Relaxed structures: W3Mn on amorphous HfO2

The learned potential PET-MAD made the oxide and the electrode by melting and quenching. DFT then relaxed the atoms toward forces of 0.1 eV/Å.

A periodic stack of oxide and electrode (Hf42Mn21O84W61), relaxed in r2SCAN:
208
Lattice="10.5 0 0 0 10.5 0 0 0 26.4272" pbc="T T T"
Hf 1.088 1.378 0.141
O 7.79 5.377 0.14
O 9.638 1.775 0.617
Hf 7.734 1.001 0.743
Hf 0.08 8.345 0.875
O 1.352 10.016 0.929
O 5.58 1.563 1.186
O 9.644 4.242 1.431
O 9.256 9.622 1.615
O 4.055 9.719 1.57
O 2.119 5.445 1.706
O 7.183 7.384 1.726
O 6.149 4.406 1.958
O 6.875 10.015 2.006
O 1.214 1.944 2.212
Hf 8.276 5.589 2.21
O 9.865 6.864 2.164
O 7.817 2.209 2.377
O 1.432 8.08 2.623
Hf 9.738 2.746 2.706
Hf 2.283 9.881 2.757
Hf 5.585 2.736 2.953
Hf 8.094 8.716 3.07
O 3.671 1.106 3.243
Hf 5.278 10.215 3.227
Hf 1.323 6.152 3.377
O 0.913 3.859 3.855
O 8.881 4.489 3.858
O 7.922 6.812 3.894
O 3.725 9.112 4.047
Hf 2.143 2.222 4.085
O 3.879 3.413 4.121
O 6.217 1.244 4.22
O 1.233 0.309 4.259
O 6.346 8.86 4.395
O 2.897 6.497 4.494
O 6.428 3.85 4.593
O 9.371 2.081 4.752
O 8.983 9.457 4.806
Hf 7.487 5.585 5.287
Hf 4.356 7.748 5.313
O 0.378 5.876 5.369
O 5.502 6.043 5.573
Hf 7.317 2.247 5.741
Hf 10.323 3.858 5.69
Hf 10.265 0.32 5.802
Hf 4.666 4.172 5.818
O 1.175 2.285 6.033
O 8.348 4.038 6.326
Hf 7.492 9.067 6.388
O 5.435 2.414 6.467
O 2.871 4.707 6.529
O 8.075 0.544 6.586
O 8.045 7.074 6.553
O 2.983 7.868 6.73
O 0.884 9.447 6.682
O 5.474 8.837 6.792
Hf 1.673 6.31 6.852
Mn 0.793 2.522 8.13
Mn 10.191 9.139 8.207
W 2.228 9.152 8.194
Mn 5.774 2.767 8.283
W 2.879 3.709 8.312
W 9.027 7.174 8.297
W 8.217 3.796 8.38
W 8.278 1.163 8.641
W 4.918 9.157 8.664
W 0.169 4.707 8.921
W 3.037 0.994 9.094
W 5.402 4.897 9.306
W 0.205 0.629 9.527
W 7.629 9.043 9.525
W 1.007 7.254 9.726
W 5.716 0.811 9.768
Mn 2.5 5.218 9.955
Mn 6.215 7.213 10.074
W 3.833 7.263 10.166
W 8.123 5.773 10.275
W 9.55 2.955 10.67
W 4.318 3.058 10.698
W 6.996 3.096 10.825
W 1.658 3.082 10.917
W 9.814 8.841 10.928
W 2.16 9.262 10.855
W 8.199 0.377 11.376
Mn 10.238 5.809 11.416
W 5.675 9.221 11.625
W 3.297 0.795 11.702
Mn 4.111 5.23 11.886
Mn 5.844 6.395 12.147
W 0.545 0.969 12.242
W 5.831 1.417 12.483
W 1.882 5.826 12.532
W 8.05 7.765 12.521
Mn 0.676 8.015 12.647
W 8.145 4.749 12.727
W 3.436 8.101 12.869
W 0.236 3.767 13.092
W 5.577 3.863 13.32
W 8.605 1.914 13.39
W 3.019 2.714 13.739
Mn 7.2 10.122 13.775
Mn 2.059 10.054 13.907
W 9.89 9.608 13.953
W 4.51 10.464 14.05
W 5.8 8.075 14.184
W 9.704 6.38 14.294
W 3.943 5.922 14.411
W 0.626 1.59 14.822
Mn 1.676 4.784 14.793
W 6.824 5.656 14.976
W 1.478 7.548 14.994
W 6.386 2.027 15.166
Mn 7.851 8.276 15.316
W 9.145 3.696 15.412
Mn 3.334 1.133 15.799
W 8.637 0.493 15.854
W 3.651 8.657 15.877
W 4.277 3.761 16.03
Mn 5.966 10.201 16.163
Mn 1.671 3.444 16.548
W 9.913 8.379 16.54
W 1.445 10.193 16.688
W 0.315 5.764 16.814
Mn 2.944 5.871 16.762
Mn 6.003 7.819 16.85
W 7.132 3.63 17.141
Mn 5.513 5.759 17.081
W 8.218 6.187 17.077
Mn 0.031 1.982 17.162
Mn 4.919 1.746 17.381
W 7.795 9.041 17.827
W 4.325 9.933 18.043
W 7.125 1.262 18.113
W 1.558 7.917 18.07
W 2.714 2.08 18.17
W 9.753 3.843 18.246
W 9.815 0.177 18.29
W 3.967 7.264 18.312
W 1.921 4.795 18.647
O 6.72 5.237 18.565
Hf 6.726 7.118 19.696
O 8.331 8.459 19.807
O 6.946 1.596 20.145
O 4.642 6.841 20.121
O 1.262 8.241 20.095
Hf 1.706 10.3 20.066
O 2.775 1.578 20.168
Hf 6.977 3.741 20.221
O 9.044 3.794 20.162
O 10.041 10.341 20.298
O 3.785 9.863 20.439
O 4.947 3.217 20.671
O 6.213 8.932 20.816
Hf 4.968 1.127 20.863
O 2.166 5.223 20.855
Hf 7.914 10.385 20.856
Hf 0.065 4.704 21.12
O 6.899 5.678 21.142
Hf 9.973 8.231 21.139
Hf 2.953 3.272 21.219
O 9.528 6.375 21.187
Hf 4.452 8.288 21.52
O 0.913 2.933 21.873
O 1.325 10.488 22.22
O 8.818 1.176 22.289
O 7.275 3.476 22.289
O 6.457 0.568 22.404
O 8.424 9.055 22.386
O 3.848 1.702 22.503
O 2.826 7.98 22.805
Hf 2.563 5.905 22.866
O 4.78 6.357 22.895
Hf 0.078 1.501 22.977
O 0.209 8.148 23.023
Hf 6.726 5.374 23.116
O 0.66 5.495 23.101
O 3.161 4.038 23.177
O 5.094 9.052 23.246
Hf 6.999 9.47 23.747
Hf 7.408 2.096 23.82
O 6.921 7.361 24.016
Hf 1.622 9.302 23.982
O 8.548 5.294 24.137
O 9.397 2.673 24.225
O 5.83 3.83 24.254
Hf 4.058 2.591 24.361
Hf 9.994 6.779 24.351
Hf 4.497 7.591 24.601
O 0.682 0.509 24.713
O 5.491 1.264 24.798
O 2.863 6.278 24.893
O 7.85 0.314 25.039
O 3.332 9.225 25.164
O 0.88 8.119 25.431
O 5.888 8.97 25.734
O 3.054 1.387 25.755
Hf 9.392 3.957 25.809
O 0.188 5.627 25.814
O 8.974 7.885 25.825
O 1.044 3.305 25.878
O 5.413 6.208 25.879
O 7.473 2.861 25.968
O 3.922 3.878 26.109
Hf 4.508 0.04 26.235
Hf 7.119 7.345 26.217
Hf 2.141 4.954 26.276
Hf 5.933 4.281 26.392

A periodic stack of oxide and electrode (Hf42Mn21O84W61), relaxed in r2SCAN:
208
Lattice="10.5 0 0 0 10.5 0 0 0 26.9076" pbc="T T T"
O 6.843 0.589 0.058
O 3.834 3.367 0.181
O 9.761 10.436 0.164
Hf 3 1.501 0.368
O 8.407 3.143 0.481
O 4.617 8.126 0.466
Hf 6.431 2.558 0.667
O 9.851 5.259 1.049
Hf 5.626 6.32 0.985
Hf 5.452 9.859 0.977
O 3.622 5.934 1.229
O 1.846 8.322 1.208
O 7.234 8.825 1.292
Hf 10.402 3.355 1.511
O 4.846 1.448 1.662
O 9.771 7.951 1.728
O 2.329 0.229 1.837
O 1.979 2.697 1.822
Hf 0.778 6.596 1.846
O 7.543 5.77 1.893
Hf 0.137 9.834 1.921
O 5.486 4.098 2.13
O 10.331 1.394 2.341
Hf 3.422 4.247 2.277
O 7.119 2.102 2.676
O 1.134 4.731 2.74
O 5.765 7.086 2.839
Hf 7.989 7.704 2.82
O 4.886 9.746 2.852
Hf 2.954 9.051 3.229
O 8.991 9.917 3.167
O 9.023 3.551 3.348
Hf 7.063 4.212 3.407
O 1.896 7.229 3.509
Hf 1.804 1.448 3.619
Hf 5.259 1.323 3.716
O 1.162 9.9 3.787
Hf 8.799 1.275 3.891
O 3.443 2.765 3.857
O 4.042 5.407 4.01
O 9.483 6.295 4.089
O 3.442 0.359 4.473
O 7.049 8.34 4.457
O 6.938 0.574 4.577
O 0.346 2.394 4.598
Hf 0.063 4.409 4.592
O 5.803 3.157 4.713
Hf 5.489 6.997 4.83
O 6.976 5.549 4.917
O 3.823 8.193 4.957
O 1.904 4.678 5.386
Hf 2.501 6.616 5.376
Hf 4.057 3.922 5.568
O 9.115 8.466 5.849
O 9.068 0.621 5.989
Hf 8.501 6.551 5.986
Hf 7.427 9.71 6.037
O 9.395 4.632 6.197
O 1.183 7.742 6.25
O 1.455 0.542 6.436
O 4.271 5.87 6.407
O 3.87 2.164 6.536
O 5.496 10.235 6.592
Hf 3.459 0.225 6.674
O 6.637 7.525 6.66
Hf 0.154 9.463 6.685
W 9.056 1.427 8.01
W 9.568 4.131 8.116
Mn 1.254 6.966 8.106
W 1.074 1.568 8.379
W 3.799 5.4 8.363
W 5.97 0.363 8.498
W 3.917 2.777 8.508
W 6.797 7.621 8.639
W 9.44 6.949 8.81
W 3.792 8.333 8.783
W 7.072 2.887 8.89
W 8.589 9.412 9.238
W 1.616 4.078 9.271
W 1.148 8.929 9.284
W 3.28 0.238 9.601
Mn 5.493 4.356 9.857
W 7.626 5.329 9.954
Mn 10.448 5.591 10.382
W 2.212 6.446 10.436
W 7.8 1.015 10.47
W 4.908 6.8 10.483
W 0.176 0.482 10.591
W 5.617 9.576 10.613
Mn 5.078 1.857 10.713
Mn 2.245 2.218 10.666
W 9.854 3.105 10.719
Mn 10.253 8.212 11.151
W 7.557 7.64 11.351
W 3.819 3.953 11.548
W 2.806 8.776 11.526
W 7.205 3.209 11.818
Mn 8.668 9.683 11.916
W 8.939 5.569 12.374
W 3.615 0.574 12.543
W 5.839 5.519 12.474
W 1.302 4.495 12.569
W 6.432 0.562 12.73
Mn 9.072 1.223 12.741
W 1.218 1.877 12.801
Mn 3.417 6.421 12.758
W 0.937 7.071 12.917
W 5.247 8.375 12.876
W 0.518 9.82 13.202
Mn 5.338 2.75 13.267
Mn 9.134 8.01 13.473
W 9.507 3.357 13.603
Mn 7.295 6.973 14.02
Mn 3.282 2.512 14.12
W 7.19 4.554 14.428
Mn 4.006 4.485 14.452
W 2.914 8.631 14.487
Mn 7.559 2.05 14.576
W 8.052 9.904 14.607
W 4.957 6.62 15.048
W 10.101 1.083 15.133
W 9.732 5.829 15.117
W 2.075 6.06 15.106
Mn 5.84 8.901 15.14
W 5.249 0.777 15.181
W 1.171 3.495 15.183
W 2.24 0.652 15.348
W 0.142 8.432 15.413
Mn 7.892 7.791 15.913
W 5.643 3.381 16.087
W 9.092 3.522 16.476
Mn 7.759 1.341 16.669
W 3.135 2.786 16.794
W 4.088 9.372 16.875
W 4.056 5.316 17.142
W 7.197 5.552 17.071
Mn 1.411 9.649 17.083
Mn 6.735 9.769 17.073
W 9.372 9.918 17.212
W 2.486 7.361 17.258
Mn 5.569 7.42 17.358
W 0.507 1.985 17.532
W 9.748 6.778 17.536
W 1.041 4.675 17.63
W 5.314 1.162 17.721
W 2.628 0.686 18.307
W 7.175 3.16 18.251
W 7.681 8.156 18.476
O 0.337 5.936 19.24
Hf 7.687 5.656 20.13
O 2.417 0.614 20.246
O 7.255 3.583 20.155
O 7.454 7.793 20.395
Hf 0.881 1.965 20.584
O 1.485 3.818 20.888
O 5.235 9.782 20.893
O 6.158 5.577 21.334
Hf 0.721 5.714 21.26
O 9.66 1.747 21.374
O 4.278 2.585 21.394
Hf 3.929 0.523 21.588
O 9.174 5.308 21.58
Hf 5.931 3.684 21.755
O 2.703 5.846 21.925
Hf 6.69 8.924 21.928
O 8.661 9.729 22.058
O 2.716 9.423 22.375
O 0.624 7.455 22.456
O 2.021 1.732 22.551
Hf 2.752 3.679 22.625
O 7.486 2.97 22.771
O 6.574 0.353 22.92
Hf 8.529 1.131 22.877
Hf 2.995 7.511 23.065
O 5.07 7.78 23.092
O 0.673 4.585 23.212
O 7.821 7.671 23.246
O 4.681 4.254 23.305
Hf 8.922 4.359 23.43
Hf 9.716 8.567 23.351
O 4.156 0.716 23.706
O 0.159 10.451 23.878
Hf 2.263 0.034 24.061
O 9.567 2.543 24.124
O 7.246 5.172 24.366
Hf 6.395 7.023 24.539
O 2.369 6.317 24.622
O 2.72 3.589 24.704
O 8.309 0.391 24.899
Hf 5.866 0.518 24.869
O 2.684 8.738 24.909
Hf 1.135 4.784 25.249
O 9.633 5.161 25.192
Hf 4.71 4.132 25.325
O 9.518 8.271 25.28
O 6.402 9.055 25.29
O 5.872 2.461 25.447
Hf 10.175 1.271 25.564
O 4.735 6.217 25.656
O 1.694 0.914 25.818
O 4.297 0.231 26.342
O 7.312 6.967 26.437
Hf 2.932 7.349 26.432
Hf 8.184 9.232 26.355
O 0.448 3.056 26.487
Hf 8.273 5.164 26.707
O 6.268 4.541 26.786
O 1.453 6.005 26.888

A periodic stack of oxide and electrode (Hf42Mn21O84W61), relaxed in r2SCAN:
208
Lattice="10.5 0 0 0 10.5 0 0 0 26.372" pbc="T T T"
O 0.228 5.787 0.035
Hf 0.762 3.827 0.115
O 8.265 0.493 0.25
O 6.949 8.812 0.175
Hf 1.066 0.387 0.266
O 0.406 9.001 0.388
O 2.711 7.411 0.587
Hf 4.268 5.82 0.681
O 9.04 7.5 1.045
O 5.233 1.119 1.061
Hf 3.699 2.67 1.075
O 6.409 5.507 1.107
Hf 0.685 7.252 1.334
O 7.227 2.82 1.607
Hf 7.098 7.339 1.628
O 1.855 3.159 1.754
O 4.994 7.414 1.803
Hf 3.987 9.157 1.841
O 2.415 10.434 1.775
Hf 9.022 1.868 1.867
O 9.994 3.736 1.854
O 0.109 0.638 2.099
O 4.067 4.497 2.122
O 0.93 6.001 2.941
O 7.829 0.534 2.985
Hf 6.032 1.511 3.006
O 4.123 2.272 3.101
O 0.106 8.389 3.106
O 2.735 8.325 3.322
O 7.092 8.332 3.335
O 4.964 10.109 3.29
Hf 0.774 3.845 3.485
Hf 1.154 10.103 3.527
O 7.98 5.969 3.613
O 9.204 2.593 3.951
O 6.328 3.364 4.12
Hf 4.381 4.091 4.106
Hf 9.955 6.853 4.34
O 1.223 2.167 4.543
O 2.5 4.748 4.473
O 4.856 6.096 4.479
Hf 2.766 6.824 4.623
Hf 8.094 4.186 4.695
Hf 7.924 9.834 4.668
O 10.041 10.498 4.683
O 10.051 4.852 4.855
O 2.612 0.08 4.985
Hf 6.664 7.038 4.993
O 6.18 0.875 5.067
O 8.673 7.992 5.313
Hf 4.574 9.896 5.299
O 1.02 7.206 5.644
O 6.259 8.866 5.674
Hf 9.804 1.724 5.8
O 4.203 3.035 5.931
O 3.696 8.088 5.931
Hf 2.568 1.772 6.147
O 7.377 5.491 6.105
O 8.369 0.234 6.441
O 8.058 2.87 6.432
Hf 5.947 2.158 6.798
O 4.347 0.695 6.886
O 0.85 2.512 6.925
W 0.509 7.644 7.633
W 3.876 7.407 7.827
W 9.512 10.003 7.86
W 7.272 5.671 8.096
W 0.475 1.464 8.589
W 8.052 3.347 8.682
W 4.636 4.93 8.666
Mn 6.059 7.53 8.684
W 3.891 0.599 8.949
W 10.033 5.643 8.929
W 1.663 9.526 8.945
W 8.582 8.069 9.217
Mn 2.083 6.962 9.269
Mn 4.08 8.885 9.68
W 6.087 1.907 9.828
W 8.594 0.739 9.937
W 1.977 4.546 9.881
W 6.36 9.789 9.877
W 10.065 3.241 10.396
Mn 6.03 4.406 10.403
W 3.794 2.832 10.585
W 4.355 6.542 10.663
Mn 6.746 7.148 10.7
W 1.792 1.191 10.794
W 8.4 5.402 10.842
Mn 0.104 9.968 10.764
W 0.082 7.521 10.947
Mn 7.763 2.835 11.423
W 2.558 8.638 11.612
W 8.278 9.128 11.726
Mn 2.167 6.013 11.761
W 4.383 0.383 11.864
Mn 6.873 0.589 12.164
Mn 3.875 4.566 12.188
Mn 0.05 5.524 12.238
W 1.356 3.325 12.273
W 5.594 8.518 12.446
W 9.688 1.232 12.473
W 6.23 5.597 12.638
W 5.773 2.895 12.776
Mn 10.274 9.206 13.098
W 8.88 3.93 13.212
W 8.705 6.917 13.312
W 1.794 0.23 13.375
Mn 3.848 6.769 13.366
W 1.208 7.496 13.735
W 3.374 2.479 13.876
Mn 2.104 4.888 13.935
W 7.763 1.715 14.252
W 7.625 9.549 14.317
W 3.59 8.912 14.393
W 5.183 0.468 14.514
W 0.438 2.613 14.655
Mn 7.159 4.59 14.742
W 4.506 4.948 14.8
W 6.372 7.198 14.77
W 10.487 5.306 14.943
W 10.131 0.222 15.176
W 9.64 8.274 15.654
W 5.639 2.898 15.856
W 2.267 0.756 16.054
W 2.267 6.314 16.054
W 2.277 3.497 16.221
Mn 1.75 8.755 16.161
W 8.449 3.184 16.349
Mn 4.451 7.204 16.29
W 8.576 6.106 16.46
Mn 6.33 0.771 16.777
W 6.746 8.66 16.866
W 4.227 9.715 16.909
Mn 8.527 10.467 16.997
W 6.266 5.514 17.173
W 0.031 2.067 17.417
Mn 0.304 4.575 17.395
W 4.075 4.507 17.605
W 4.081 1.688 17.753
W 0.277 9.866 17.771
W 0.444 6.951 17.889
Mn 6.636 2.953 18.293
W 8.627 7.85 18.418
W 8.809 4.445 18.643
W 8.288 1.458 18.775
O 3.654 4.769 19.583
O 3.759 1.609 19.741
Hf 1.669 4.819 19.714
O 1.319 6.834 19.716
O 1.021 10.301 19.725
Hf 5.504 5.519 19.995
O 6.235 3.471 20.276
O 1.086 2.936 20.441
O 8.607 8.396 20.442
Hf 5.732 1.405 20.492
Hf 0.374 8.509 20.501
O 7.835 0.895 20.638
Hf 2.006 1.183 20.731
O 9.131 4.312 20.716
O 4.697 7.237 20.678
Hf 8.654 6.476 21.339
O 5.845 9.943 21.314
Hf 4.145 8.82 21.634
O 6.784 5.568 21.677
O 2.031 8.782 21.807
O 3.457 0.446 22.022
Hf 7.52 3.632 22.027
O 1.627 4.902 21.96
Hf 7.839 9.661 22.049
O 10.375 7.222 22.062
O 9.914 9.744 22.183
Hf 0.172 3.486 22.292
O 6.026 2.236 22.379
O 1.184 1.654 22.634
O 7.449 7.745 22.691
O 9.116 5.05 22.924
O 8.961 2.414 22.959
O 4.49 5.112 23.239
O 4.688 8.19 23.402
Hf 0.592 8.717 23.463
O 3.206 3.035 23.676
Hf 6.118 6.38 23.658
Hf 2.54 5.055 23.796
Hf 2.792 1.085 23.851
O 6.765 4.282 23.894
Hf 5.182 3.017 24.043
O 1.982 7.029 24.119
O 7.666 10.298 24.116
O 0.677 4.098 24.288
O 4.738 0.993 24.487
O 9.692 7.762 24.598
O 2.166 9.728 24.574
Hf 8.862 1.531 24.792
Hf 9.418 5.718 24.769
O 10.213 10.411 24.847
Hf 3.444 8.135 25.053
O 6.907 2.12 25.24
O 7.535 6.174 25.177
O 4.84 6.627 25.314
O 8.96 3.878 25.662
Hf 6.122 0.193 25.814
O 2.467 1.72 25.943
O 2.666 4.695 26.015
Hf 8.93 9.042 25.983
O 5.008 3.703 26.09
O 4.431 9.456 26.222
O 10.301 1.971 26.307
Hf 7.068 4.029 26.318

A periodic stack of oxide and electrode (Hf42Mn21O84W61), relaxed in r2SCAN:
208
Lattice="10.5 0 0 0 10.5 0 0 0 26.2386" pbc="T T T"
Hf 8.696 5.006 0.028
Hf 3.632 9.465 0.05
Hf 9.196 9.203 0.159
Hf 6.064 6.983 0.303
O 4.969 0.404 0.708
O 2.314 0.457 0.786
O 1.823 5.619 0.784
O 7.378 8.792 0.934
O 5.087 3.458 0.993
O 10.271 7.646 0.97
O 7.3 1.149 1.13
O 2.367 8.23 1.232
O 7.427 5.81 1.426
O 4.918 8.464 1.385
O 9.881 4.923 1.596
O 4.383 5.98 1.596
O 2.716 3.538 1.728
O 0.529 2.093 1.776
O 9.988 9.961 1.836
Hf 6.255 10.01 2.106
Hf 9.011 1.48 2.26
Hf 1.216 4.714 2.511
O 8.146 3.2 2.64
Hf 3.739 7.486 2.744
Hf 2.176 1.14 2.785
Hf 0.37 8.331 2.808
Hf 4.539 3.66 2.952
O 4.029 1.673 3.098
Hf 8.316 5.104 3.183
O 7.761 0.085 3.341
O 1.808 6.628 3.311
O 6.153 4.936 3.549
O 9.554 6.957 3.526
O 1.907 9.728 3.576
O 5.231 9.034 3.744
O 10.28 4.235 4.012
O 9.827 1.378 4.061
O 2.9 4.346 4.06
O 4.156 6.679 4.563
O 10.003 9.241 4.625
O 1.831 1.801 4.849
O 5.139 3.23 5.017
O 7.862 5.939 5.142
Hf 8.573 0.182 5.233
Hf 10.48 2.793 5.393
Hf 2.44 6.037 5.437
Hf 5.85 5.439 5.482
Hf 9.208 7.43 5.536
O 6.449 0.45 5.554
O 1.096 7.627 5.599
Hf 1.36 9.732 5.698
O 7.693 8.794 5.809
Hf 5.423 9.166 5.792
O 8.432 2.462 5.941
Hf 3.191 3.004 5.893
O 1.425 4.311 5.982
O 3.398 9.602 6.092
O 10.466 0.661 6.394
Hf 6.311 2.225 6.422
O 3.958 4.905 6.501
O 5.635 7.217 6.541
O 6.756 4.239 6.949
O 4.414 1.81 7.003
Mn 0.834 7.481 7.533
W 8.678 3.57 7.733
Mn 7.895 9.247 7.723
W 0.715 4.546 7.86
Mn 8.984 5.9 8.07
W 9.811 0.204 8.224
W 3.212 9.222 8.18
Mn 9.638 8.28 8.409
W 3.811 4.575 8.538
W 5.237 7.319 8.503
W 2.076 2.555 8.917
W 4.946 1.855 9.024
W 6.473 4.545 9.142
W 2.581 6.856 9.055
W 5.921 9.699 9.075
W 7.858 1.661 9.332
W 7.559 7.097 9.711
W 10.464 6.247 9.856
W 0.974 8.999 9.947
W 10.22 3.075 10.029
W 2.901 0.46 10.098
Mn 2.035 4.679 10.332
Mn 0.125 0.791 10.472
Mn 8.513 4.719 10.535
W 8.466 9.693 10.496
W 4.586 5.753 10.836
W 3.861 8.703 11.078
W 4.086 2.962 11.236
W 5.813 0.449 11.291
W 6.621 3.124 11.411
Mn 6.284 8.181 11.45
Mn 1.801 2.6 11.487
W 1.934 6.987 11.781
Mn 8.482 1.436 11.858
W 9.303 7.557 11.987
W 0.011 4.897 12.12
W 7.017 5.701 12.213
W 0.795 9.527 12.566
Mn 7.555 9.896 12.697
W 3.201 0.378 12.804
W 2.647 4.743 12.932
W 0.259 1.895 13.026
W 4.498 6.952 13.23
Mn 5.132 4.244 13.342
Mn 5.144 9.366 13.426
W 5.801 1.661 13.584
W 8.121 3.384 13.862
W 7.085 7.838 13.908
W 8.882 0.626 14.227
W 2.993 2.531 14.174
W 8.916 6.035 14.262
W 1.244 6.644 14.384
W 2.728 8.703 14.495
W 0.255 4.145 14.619
W 9.912 8.621 14.741
Mn 6.372 5.687 14.848
Mn 6.952 9.957 15.167
W 1.218 0.244 15.268
Mn 3.93 5.891 15.31
W 4.415 0.443 15.479
W 5.131 3.503 15.673
Mn 2.397 4.296 15.727
W 5.07 8.165 15.924
W 7.128 1.748 16.083
W 9.868 2.224 16.072
Mn 10.078 6.324 16.448
W 8.197 4.545 16.471
W 7.849 7.572 16.536
Mn 9.111 10.145 16.677
W 2.664 2.017 16.849
W 2.629 6.666 16.969
Mn 6.641 9.82 17.222
W 0.614 4.265 17.312
W 5.75 5.857 17.302
W 0.613 8.5 17.251
W 3.157 9.538 17.388
W 0.54 0.964 17.919
W 3.791 4.259 17.896
W 5.244 1.566 18.014
W 8.28 1.198 18.424
W 6.711 3.641 18.411
Mn 9.405 3.129 18.619
O 0.446 8.12 19.262
Hf 7.441 6.987 19.394
O 3.437 9.27 19.459
O 1.355 1.438 19.837
O 4.983 0.752 19.936
O 3.353 3.973 19.895
Hf 1.497 9.753 20.048
Hf 3.287 2.015 20.122
O 8.998 5.96 20.244
O 5.455 7.196 20.198
O 7.291 8.85 20.193
O 7.971 0.966 20.347
O 7.096 3.878 20.373
O 9.862 3.14 20.463
Hf 5.243 9.244 20.531
Hf 4.054 5.745 20.569
O 2.238 6.25 20.853
Hf 0.381 6.918 20.917
O 10.265 10.399 20.913
Hf 6.348 2 21.042
Hf 8.661 4.414 21.623
Hf 0.212 1.776 21.695
Hf 8.451 9.804 21.672
O 2.494 0.574 21.764
O 1.49 8.516 21.784
O 4.452 2.329 21.887
O 9.411 8.02 21.897
O 6.372 0.025 21.971
O 4.825 5.122 22.288
O 4.391 8.945 22.373
O 1.727 3.06 22.543
O 10.365 5.652 22.514
O 7.172 2.977 22.764
O 9.192 0.815 22.888
O 9.713 3.24 22.991
O 7.644 5.594 23.001
Hf 2.543 9.518 23.121
Hf 3.237 2.03 23.529
O 7.666 8.805 23.511
Hf 5.972 4.524 23.703
Hf 8.935 7.123 23.673
Hf 5.896 9.755 23.817
Hf 0.808 4.348 23.978
O 1.544 0.744 24.159
O 4.035 0.223 24.327
Hf 8.584 2.053 24.323
O 6.844 0.884 24.646
O 4.756 3.017 24.587
O 2.257 5.64 24.621
O 10.181 8.364 24.796
O 2.433 8.521 24.879
O 10.137 5.8 25.025
O 2.244 3.081 25.194
O 5.261 8.45 25.211
O 5.184 5.565 25.331
O 10.136 3.201 25.401
O 7.438 3.526 25.439
O 7.776 6.72 25.388
O 9.575 0.698 25.752
Hf 1.222 7.136 25.791
Hf 0.946 1.595 25.966
Hf 5.932 2.011 26.167
Hf 3.462 4.599 26.236
